Relaxed structures from a DFT study of Mo on Ru's site at the prismatic ⟨a⟩ edge dislocation in Ru (P63/mmc)

They can include metastable forms and reference structures, such as a clean host or a free molecule. Learned potentials proposed many of the starting structures, and made any amorphous part.

The defect in the dipole's cell (MoRu647), relaxed in PBEsol with the first 422 atoms held:
648
Lattice="36.5623 0 0 1.2785 27.9945 0 0 0 8.4954" pbc="T T T"
Ru 33.139 1.44 0.001
Ru 16.396 1.511 0.001
Ru 13.59 1.647 0.001
Ru 35.95 1.571 0.001
Ru 2.203 1.706 0.001
Ru 5.069 1.844 0.001
Ru 10.767 1.772 0.001
Ru 7.897 1.909 0.001
Ru 20.654 3.629 0.001
Ru 28.887 3.576 0.001
Ru 17.89 3.741 0.001
Ru 31.65 3.666 0.001
Ru 34.426 3.784 0.001
Ru 0.657 3.914 0.001
Ru 15.121 3.865 0.001
Ru 12.313 3.998 0.001
Ru 3.474 4.056 0.001
Ru 9.509 4.143 0.001
Ru 6.395 4.243 0.001
Ru 22.066 5.915 0.001
Ru 24.777 5.869 0.001
Ru 27.488 5.876 0.001
Ru 30.207 5.932 0.001
Ru 19.352 6 0.001
Ru 32.933 6.026 0.001
Ru 16.627 6.112 0.001
Ru 35.669 6.143 0.001
Ru 13.882 6.231 0.001
Ru 1.887 6.271 0.001
Ru 4.671 6.44 0
Ru 8.126 6.424 0.002
Ru 11.076 6.373 0.001
Ru 23.445 8.224 0.001
Ru 26.122 8.202 0.002
Ru 28.802 8.229 0.001
Ru 20.774 8.295 0.001
Ru 31.477 8.304 0.001
Ru 18.115 8.397 0.001
Ru 34.137 8.417 0.001
Ru 15.479 8.521 0.001
Ru 36.764 8.554 0.001
Ru 2.775 8.739 0.001
Ru 12.884 8.674 0.001
Ru 5.314 8.927 0
Ru 10.343 8.872 0.001
Ru 7.816 8.973 0
Ru 24.787 10.545 0.002
Ru 27.44 10.544 0.001
Ru 22.142 10.601 0.001
Ru 30.089 10.6 0.002
Ru 19.509 10.702 0.001
Ru 32.725 10.705 0.001
Ru 16.89 10.828 0.001
Ru 35.343 10.842 0.001
Ru 1.378 11.002 0.001
Ru 14.286 10.968 0.001
Ru 11.699 11.111 0
Ru 3.963 11.15 0
Ru 9.12 11.232 0
Ru 6.54 11.268 0
Ru 18.256 13.143 0.001
Ru 33.964 13.14 0.001
Ru 15.657 13.281 0.001
Ru 36.562 13.297 0.001
Ru 2.6 13.446 0.001
Ru 13.059 13.422 0.001
Ru 10.453 13.534 0
Ru 5.211 13.555 0
Ru 7.834 13.588 0
Ru 17.01 15.596 0.001
Ru 35.2 15.591 0.001
Ru 1.245 15.732 0.001
Ru 14.404 15.726 0.001
Ru 3.868 15.844 0.001
Ru 11.784 15.834 0.001
Ru 6.508 15.903 0
Ru 9.151 15.898 0
Ru 15.769 18.034 0.001
Ru 36.43 18.025 0.001
Ru 2.503 18.141 0.001
Ru 13.133 18.141 0.001
Ru 5.159 18.216 0.001
Ru 7.822 18.243 0
Ru 10.483 18.217 0.001
Ru 1.092 20.422 0.001
Ru 14.523 20.439 0.001
Ru 3.776 20.514 0.001
Ru 11.845 20.524 0.001
Ru 6.469 20.566 0.001
Ru 9.158 20.57 0.001
Ru 2.343 22.786 0.001
Ru 13.249 22.813 0.001
Ru 5.077 22.868 0.001
Ru 7.804 22.904 0.001
Ru 10.526 22.884 0.001
Ru 37.432 25.022 0.001
Ru 3.651 25.136 0.001
Ru 14.694 25.067 0.001
Ru 6.417 25.216 0.001
Ru 9.171 25.229 0.001
Ru 11.925 25.176 0.001
Ru 35.924 27.229 0.001
Ru 16.175 27.292 0.001
Ru 2.173 27.36 0.001
Ru 13.38 27.418 0.001
Ru 4.981 27.483 0.001
Ru 10.567 27.534 0.001
Ru 7.786 27.562 0.001
Ru 14.957 0.839 2.125
Ru 34.579 0.771 2.125
Ru 0.827 0.902 2.125
Ru 3.659 1.037 2.125
Ru 12.157 0.965 2.125
Ru 6.496 1.134 2.125
Ru 9.307 1.102 2.125
Ru 19.245 2.928 2.125
Ru 30.288 2.863 2.125
Ru 16.472 3.05 2.125
Ru 33.07 2.978 2.125
Ru 35.86 3.106 2.125
Ru 2.108 3.243 2.125
Ru 13.678 3.187 2.125
Ru 10.872 3.315 2.124
Ru 4.968 3.399 2.125
Ru 7.934 3.515 2.124
Ru 23.413 5.112 2.125
Ru 26.134 5.093 2.125
Ru 28.861 5.13 2.125
Ru 20.689 5.183 2.125
Ru 31.595 5.213 2.125
Ru 17.957 5.288 2.125
Ru 34.339 5.323 2.125
Ru 0.541 5.446 2.125
Ru 15.217 5.404 2.125
Ru 12.43 5.527 2.125
Ru 3.346 5.568 2.125
Ru 6.318 5.638 2.125
Ru 9.603 5.611 2.124
Ru 24.779 7.427 2.125
Ru 27.469 7.432 2.125
Ru 22.092 7.472 2.125
Ru 30.161 7.484 2.125
Ru 19.414 7.556 2.125
Ru 32.845 7.577 2.125
Ru 16.748 7.666 2.125
Ru 35.508 7.695 2.125
Ru 1.57 7.84 2.125
Ru 14.112 7.795 2.125
Ru 4.108 8.04 2.125
Ru 6.596 8.019 2.122
Ru 11.534 7.96 2.124
Ru 9.025 8.075 2.125
Ru 23.453 9.779 2.125
Ru 26.115 9.755 2.125
Ru 28.778 9.782 2.125
Ru 20.803 9.855 2.125
Ru 31.433 9.858 2.125
Ru 18.169 9.961 2.125
Ru 34.069 9.974 2.125
Ru 15.552 10.085 2.125
Ru 36.681 10.11 2.125
Ru 12.957 10.219 2.124
Ru 2.706 10.267 2.124
Ru 5.28 10.43 2.124
Ru 10.38 10.374 2.124
Ru 7.823 10.495 2.124
Ru 19.533 12.269 2.125
Ru 32.691 12.267 2.125
Ru 16.926 12.399 2.125
Ru 35.298 12.409 2.125
Ru 14.328 12.541 2.125
Ru 1.331 12.571 2.125
Ru 3.927 12.704 2.124
Ru 11.735 12.678 2.124
Ru 6.529 12.803 2.124
Ru 9.135 12.777 2.124
Ru 15.679 14.852 2.125
Ru 36.534 14.86 2.125
Ru 2.579 14.997 2.124
Ru 13.073 14.981 2.124
Ru 5.198 15.096 2.124
Ru 7.83 15.126 2.124
Ru 10.457 15.081 2.124
Ru 1.212 17.295 2.125
Ru 14.427 17.294 2.125
Ru 3.847 17.399 2.124
Ru 11.796 17.395 2.124
Ru 6.497 17.454 2.124
Ru 9.149 17.451 2.124
Ru 2.46 19.695 2.125
Ru 13.163 19.7 2.124
Ru 5.136 19.769 2.124
Ru 7.815 19.795 2.124
Ru 10.493 19.772 2.124
Ru 1.005 21.973 2.125
Ru 14.585 21.995 2.125
Ru 3.73 22.066 2.125
Ru 6.45 22.121 2.124
Ru 9.16 22.127 2.124
Ru 11.872 22.081 2.124
Ru 2.289 24.333 2.125
Ru 5.052 24.422 2.124
Ru 10.537 24.442 2.125
Ru 13.284 24.367 2.125
Ru 7.796 24.463 2.124
Ru 14.748 26.611 2.125
Ru 37.363 26.559 2.125
Ru 3.606 26.682 2.125
Ru 11.949 26.733 2.125
Ru 6.4 26.777 2.125
Ru 9.174 26.795 2.124
Ru 33.139 1.44 4.249
Ru 16.396 1.511 4.249
Ru 13.59 1.647 4.249
Ru 35.95 1.571 4.249
Ru 2.203 1.706 4.249
Ru 5.069 1.844 4.248
Ru 10.767 1.772 4.249
Ru 7.897 1.909 4.248
Ru 20.654 3.629 4.249
Ru 28.887 3.576 4.249
Ru 17.89 3.741 4.249
Ru 31.65 3.666 4.249
Ru 34.426 3.784 4.249
Ru 0.657 3.914 4.249
Ru 15.121 3.864 4.249
Ru 12.313 3.998 4.249
Ru 3.474 4.056 4.248
Ru 9.509 4.143 4.249
Ru 6.395 4.243 4.249
Ru 22.066 5.915 4.249
Ru 24.777 5.869 4.249
Ru 27.488 5.876 4.249
Ru 30.207 5.932 4.249
Ru 19.352 6 4.249
Ru 32.933 6.026 4.249
Ru 16.627 6.112 4.249
Ru 35.669 6.143 4.249
Ru 13.882 6.231 4.248
Ru 1.887 6.271 4.248
Ru 4.671 6.439 4.248
Ru 8.126 6.424 4.25
Ru 11.076 6.373 4.249
Ru 23.445 8.224 4.249
Ru 26.122 8.202 4.249
Ru 28.802 8.229 4.249
Ru 20.774 8.295 4.249
Ru 31.477 8.304 4.249
Ru 18.115 8.397 4.249
Ru 34.137 8.417 4.249
Ru 15.479 8.521 4.249
Ru 36.764 8.554 4.249
Ru 2.775 8.739 4.248
Ru 12.884 8.674 4.248
Ru 5.314 8.927 4.248
Ru 10.343 8.872 4.249
Ru 7.816 8.973 4.247
Ru 24.787 10.545 4.249
Ru 27.44 10.544 4.249
Ru 22.142 10.601 4.249
Ru 30.089 10.6 4.249
Ru 19.509 10.702 4.249
Ru 32.725 10.705 4.249
Ru 16.89 10.828 4.249
Ru 35.343 10.842 4.249
Ru 1.378 11.002 4.248
Ru 14.286 10.968 4.249
Ru 11.699 11.111 4.248
Ru 3.963 11.15 4.248
Ru 9.12 11.232 4.248
Ru 6.54 11.268 4.248
Ru 18.256 13.143 4.249
Ru 33.964 13.14 4.249
Ru 15.657 13.281 4.249
Ru 36.562 13.297 4.249
Ru 2.6 13.446 4.248
Ru 13.059 13.422 4.248
Ru 10.453 13.534 4.248
Ru 5.211 13.555 4.248
Ru 7.834 13.588 4.248
Ru 17.01 15.596 4.249
Ru 35.2 15.591 4.249
Ru 1.245 15.732 4.248
Ru 14.404 15.726 4.248
Ru 3.868 15.844 4.248
Ru 11.784 15.834 4.248
Ru 6.508 15.903 4.248
Ru 9.151 15.898 4.248
Ru 15.769 18.034 4.249
Ru 36.43 18.025 4.249
Ru 2.503 18.141 4.248
Ru 13.133 18.141 4.248
Ru 5.159 18.216 4.248
Ru 7.822 18.243 4.248
Ru 10.483 18.217 4.248
Ru 1.092 20.422 4.249
Ru 14.523 20.439 4.248
Ru 3.776 20.514 4.248
Ru 11.845 20.524 4.248
Ru 6.469 20.566 4.248
Ru 9.158 20.57 4.248
Ru 2.343 22.786 4.249
Ru 13.249 22.813 4.248
Ru 5.077 22.868 4.248
Ru 7.804 22.904 4.248
Ru 10.526 22.884 4.248
Ru 37.432 25.022 4.249
Ru 3.651 25.136 4.249
Ru 14.694 25.067 4.249
Ru 6.417 25.216 4.248
Ru 9.171 25.229 4.248
Ru 11.925 25.176 4.248
Ru 35.924 27.229 4.249
Ru 16.175 27.292 4.249
Ru 2.173 27.36 4.249
Ru 13.38 27.418 4.249
Ru 4.981 27.483 4.249
Ru 10.567 27.534 4.248
Ru 7.786 27.562 4.248
Ru 14.957 0.839 6.372
Ru 34.579 0.771 6.373
Ru 0.827 0.902 6.372
Ru 3.659 1.037 6.372
Ru 12.157 0.965 6.373
Ru 6.496 1.134 6.372
Ru 9.307 1.102 6.372
Ru 19.245 2.928 6.373
Ru 30.288 2.863 6.373
Ru 16.472 3.05 6.373
Ru 33.07 2.978 6.373
Ru 35.86 3.106 6.372
Ru 2.108 3.243 6.372
Ru 13.678 3.187 6.373
Ru 10.872 3.315 6.372
Ru 4.968 3.399 6.372
Ru 7.934 3.515 6.372
Ru 23.413 5.112 6.373
Ru 26.134 5.093 6.373
Ru 28.861 5.13 6.373
Ru 20.689 5.183 6.373
Ru 31.595 5.213 6.373
Ru 17.957 5.288 6.373
Ru 34.339 5.323 6.372
Ru 0.541 5.446 6.372
Ru 15.217 5.404 6.373
Ru 12.43 5.527 6.373
Ru 3.346 5.568 6.373
Ru 6.318 5.638 6.373
Ru 9.602 5.611 6.372
Ru 24.779 7.427 6.373
Ru 27.469 7.432 6.373
Ru 22.092 7.472 6.373
Ru 30.161 7.484 6.373
Ru 19.414 7.556 6.373
Ru 32.845 7.577 6.372
Ru 16.748 7.666 6.373
Ru 35.508 7.695 6.373
Ru 1.57 7.84 6.373
Ru 14.112 7.795 6.372
Ru 4.108 8.04 6.372
Ru 6.596 8.019 6.37
Ru 11.534 7.96 6.372
Ru 9.025 8.075 6.372
Ru 23.453 9.779 6.373
Ru 26.115 9.755 6.373
Ru 28.778 9.782 6.373
Ru 20.803 9.855 6.373
Ru 31.433 9.858 6.373
Ru 18.169 9.961 6.373
Ru 34.069 9.974 6.373
Ru 15.552 10.085 6.372
Ru 36.681 10.11 6.372
Ru 12.957 10.219 6.372
Ru 2.706 10.267 6.372
Ru 5.28 10.43 6.371
Ru 10.38 10.374 6.372
Ru 7.823 10.495 6.371
Ru 19.533 12.269 6.373
Ru 32.691 12.267 6.373
Ru 16.926 12.399 6.372
Ru 35.298 12.409 6.372
Ru 14.328 12.541 6.372
Ru 1.331 12.571 6.372
Ru 3.927 12.704 6.372
Ru 11.735 12.678 6.372
Ru 6.529 12.803 6.371
Ru 9.135 12.777 6.371
Ru 15.679 14.852 6.372
Ru 36.534 14.86 6.372
Ru 2.579 14.997 6.372
Ru 13.073 14.981 6.372
Ru 5.198 15.096 6.371
Ru 7.83 15.126 6.372
Ru 10.457 15.081 6.371
Ru 1.212 17.295 6.372
Ru 14.427 17.294 6.372
Ru 3.847 17.399 6.372
Ru 11.796 17.395 6.372
Ru 6.497 17.454 6.372
Ru 9.149 17.451 6.372
Ru 2.46 19.695 6.372
Ru 13.163 19.7 6.372
Ru 5.136 19.769 6.372
Ru 7.815 19.795 6.372
Ru 10.493 19.772 6.372
Ru 1.005 21.973 6.372
Ru 14.585 21.995 6.372
Ru 3.73 22.066 6.372
Ru 6.45 22.121 6.372
Ru 9.16 22.127 6.372
Ru 11.872 22.081 6.372
Ru 2.289 24.333 6.372
Ru 5.052 24.422 6.372
Ru 10.537 24.442 6.372
Ru 13.284 24.367 6.372
Ru 7.796 24.463 6.372
Ru 14.748 26.611 6.372
Ru 37.363 26.559 6.372
Ru 3.606 26.682 6.372
Ru 11.949 26.733 6.372
Ru 6.4 26.777 6.372
Ru 9.174 26.795 6.372
Ru 24.766 1.197 0.002
Ru 27.539 1.218 0.002
Ru 21.993 1.257 0.001
Ru 30.335 1.318 0.001
Ru 19.192 1.384 0.001
Ru 26.141 3.532 0.001
Ru 23.402 3.551 0.001
Ru 23.478 12.915 0.001
Ru 26.106 12.871 0.002
Ru 28.739 12.903 0.001
Ru 20.863 13.015 0.001
Ru 31.356 13.003 0.001
Ru 24.8 15.218 0.002
Ru 27.406 15.196 0.002
Ru 22.2 15.317 0.002
Ru 30.009 15.297 0.002
Ru 32.604 15.43 0.001
Ru 19.608 15.452 0.002
Ru 28.654 17.573 0
Ru 31.23 17.736 0.001
Ru 20.977 17.774 0.001
Ru 18.383 17.909 0.001
Ru 33.816 17.889 0.001
Ru 24.906 19.924 0.022
Ru 22.396 20.033 0
Ru 27.33 19.973 0.006
Ru 19.82 20.2 0.003
Ru 32.366 20.163 0
Ru 17.187 20.328 0.001
Ru 34.992 20.304 0.001
Ru 27.696 22.34 0.009
Ru 24.307 22.365 -0.001
Ru 30.611 22.432 0.001
Ru 21.495 22.469 0.003
Ru 18.714 22.591 0.002
Ru 33.41 22.554 0.001
Ru 15.979 22.707 0.001
Ru 36.165 22.677 0.001
Ru 28.996 24.612 0.007
Ru 23.057 24.681 0.002
Ru 20.257 24.808 0.001
Ru 31.84 24.758 0
Ru 17.464 24.946 0.001
Ru 34.647 24.896 0.002
Ru 24.639 26.879 0.001
Ru 27.441 26.854 0
Ru 21.778 27.029 0.002
Ru 30.292 26.966 0.004
Ru 33.116 27.099 0.001
Ru 18.98 27.157 0.002
Ru 26.151 0.429 2.125
Ru 23.376 0.453 2.125
Ru 28.961 0.518 2.125
Ru 20.56 0.577 2.125
Ru 31.767 0.64 2.125
Ru 17.764 0.704 2.125
Ru 22.016 2.817 2.125
Ru 24.768 2.765 2.125
Ru 27.521 2.78 2.125
Ru 24.786 12.099 2.125
Ru 27.43 12.095 2.125
Ru 22.152 12.162 2.125
Ru 30.068 12.155 2.125
Ru 26.102 14.41 2.126
Ru 28.726 14.444 2.126
Ru 23.482 14.46 2.125
Ru 20.876 14.571 2.125
Ru 31.336 14.553 2.125
Ru 18.278 14.713 2.125
Ru 33.936 14.704 2.125
Ru 27.395 16.731 2.126
Ru 24.813 16.763 2.125
Ru 22.235 16.882 2.125
Ru 29.971 16.851 2.126
Ru 19.648 17.025 2.125
Ru 32.558 16.997 2.125
Ru 17.046 17.166 2.125
Ru 35.155 17.157 2.125
Ru 26.12 19.022 2.126
Ru 23.585 19.116 2.124
Ru 28.622 19.069 2.125
Ru 21.049 19.32 2.126
Ru 31.158 19.268 2.125
Ru 33.734 19.446 2.125
Ru 18.454 19.472 2.125
Ru 15.821 19.597 2.125
Ru 36.362 19.581 2.125
Ru 29.323 21.545 2.126
Ru 22.837 21.61 2.125
Ru 25.801 21.574 2.127
Ru 32.065 21.733 2.125
Ru 20.048 21.765 2.125
Ru 17.307 21.882 2.125
Ru 34.839 21.855 2.125
Ru 27.571 23.749 2.125
Ru 24.423 23.844 2.124
Ru 30.476 23.947 2.125
Ru 21.622 23.997 2.125
Ru 18.814 24.131 2.125
Ru 33.291 24.087 2.125
Ru 36.078 24.216 2.125
Ru 16.047 24.254 2.125
Ru 26.046 26.066 2.125
Ru 23.173 26.221 2.125
Ru 28.876 26.158 2.125
Ru 20.347 26.347 2.125
Ru 31.745 26.294 2.125
Ru 34.556 26.431 2.125
Ru 17.542 26.485 2.125
Ru 24.766 1.198 4.249
Ru 27.539 1.218 4.248
Ru 21.993 1.257 4.249
Ru 30.335 1.318 4.249
Ru 19.192 1.384 4.249
Ru 26.141 3.532 4.249
Ru 23.402 3.551 4.249
Ru 23.478 12.915 4.25
Ru 26.106 12.87 4.249
Ru 28.739 12.903 4.25
Ru 20.863 13.015 4.25
Ru 31.356 13.003 4.249
Ru 24.8 15.218 4.249
Ru 27.406 15.196 4.249
Ru 22.2 15.317 4.249
Ru 30.009 15.297 4.249
Ru 32.604 15.43 4.249
Ru 19.608 15.452 4.249
Ru 31.23 17.736 4.249
Ru 20.977 17.774 4.25
Ru 18.383 17.909 4.25
Ru 33.816 17.889 4.249
Ru 24.907 19.923 4.229
Ru 27.33 19.972 4.246
Ru 19.82 20.2 4.247
Ru 32.366 20.163 4.25
Ru 17.187 20.328 4.249
Ru 34.992 20.304 4.249
Ru 27.697 22.341 4.24
Ru 30.611 22.432 4.249
Ru 21.496 22.469 4.247
Ru 18.714 22.591 4.248
Ru 33.41 22.554 4.249
Ru 15.98 22.707 4.249
Ru 36.165 22.677 4.249
Ru 28.996 24.613 4.243
Ru 23.057 24.681 4.249
Ru 20.257 24.808 4.249
Ru 31.84 24.758 4.25
Ru 17.464 24.946 4.248
Ru 34.647 24.896 4.248
Ru 24.639 26.879 4.25
Ru 21.778 27.03 4.247
Ru 30.293 26.966 4.246
Ru 33.116 27.099 4.249
Ru 18.98 27.157 4.248
Ru 26.109 17.499 4.253
Ru 23.554 17.619 4.252
Ru 28.654 17.573 4.252
Ru 22.397 20.033 4.251
Ru 29.825 19.96 4.252
Ru 24.307 22.366 4.253
Ru 26.025 24.442 4.26
Ru 27.441 26.854 4.251
Ru 26.15 0.43 6.373
Ru 23.378 0.453 6.373
Ru 28.961 0.516 6.373
Ru 20.561 0.574 6.373
Ru 31.767 0.64 6.373
Ru 17.764 0.704 6.372
Ru 22.015 2.817 6.373
Ru 24.768 2.765 6.373
Ru 27.522 2.78 6.373
Ru 24.786 12.099 6.373
Ru 27.43 12.096 6.373
Ru 22.152 12.162 6.373
Ru 30.068 12.155 6.373
Ru 26.102 14.409 6.373
Ru 28.725 14.447 6.373
Ru 23.483 14.462 6.373
Ru 20.877 14.573 6.373
Ru 31.335 14.554 6.373
Ru 18.279 14.713 6.373
Ru 33.935 14.704 6.373
Ru 27.395 16.731 6.373
Ru 24.812 16.759 6.373
Ru 22.235 16.886 6.373
Ru 29.971 16.854 6.373
Ru 19.648 17.024 6.373
Ru 32.558 16.997 6.373
Ru 17.046 17.166 6.373
Ru 35.155 17.157 6.373
Ru 26.107 19.038 6.375
Ru 23.595 19.132 6.373
Ru 28.612 19.08 6.373
Ru 21.05 19.322 6.373
Ru 31.157 19.267 6.373
Ru 33.734 19.446 6.373
Ru 18.456 19.473 6.373
Ru 15.822 19.597 6.372
Ru 36.362 19.581 6.373
Ru 22.797 21.602 6.373
Mo 25.919 21.631 6.367
Ru 29.317 21.551 6.373
Ru 32.071 21.734 6.373
Ru 20.045 21.768 6.373
Ru 17.306 21.882 6.373
Ru 34.838 21.855 6.373
Ru 24.408 23.833 6.373
Ru 27.621 23.756 6.372
Ru 30.466 23.949 6.373
Ru 21.625 23.998 6.373
Ru 18.811 24.131 6.372
Ru 33.295 24.087 6.373
Ru 36.077 24.216 6.373
Ru 16.048 24.254 6.373
Ru 26.043 26.066 6.373
Ru 23.169 26.225 6.372
Ru 28.89 26.167 6.373
Ru 20.345 26.349 6.372
Ru 31.743 26.296 6.373
Ru 34.556 26.43 6.373
Ru 17.542 26.485 6.373
Ru 26.109 17.499 8.494
Ru 23.554 17.618 8.494
Ru 29.825 19.96 8.493
Ru 26.024 24.442 8.488
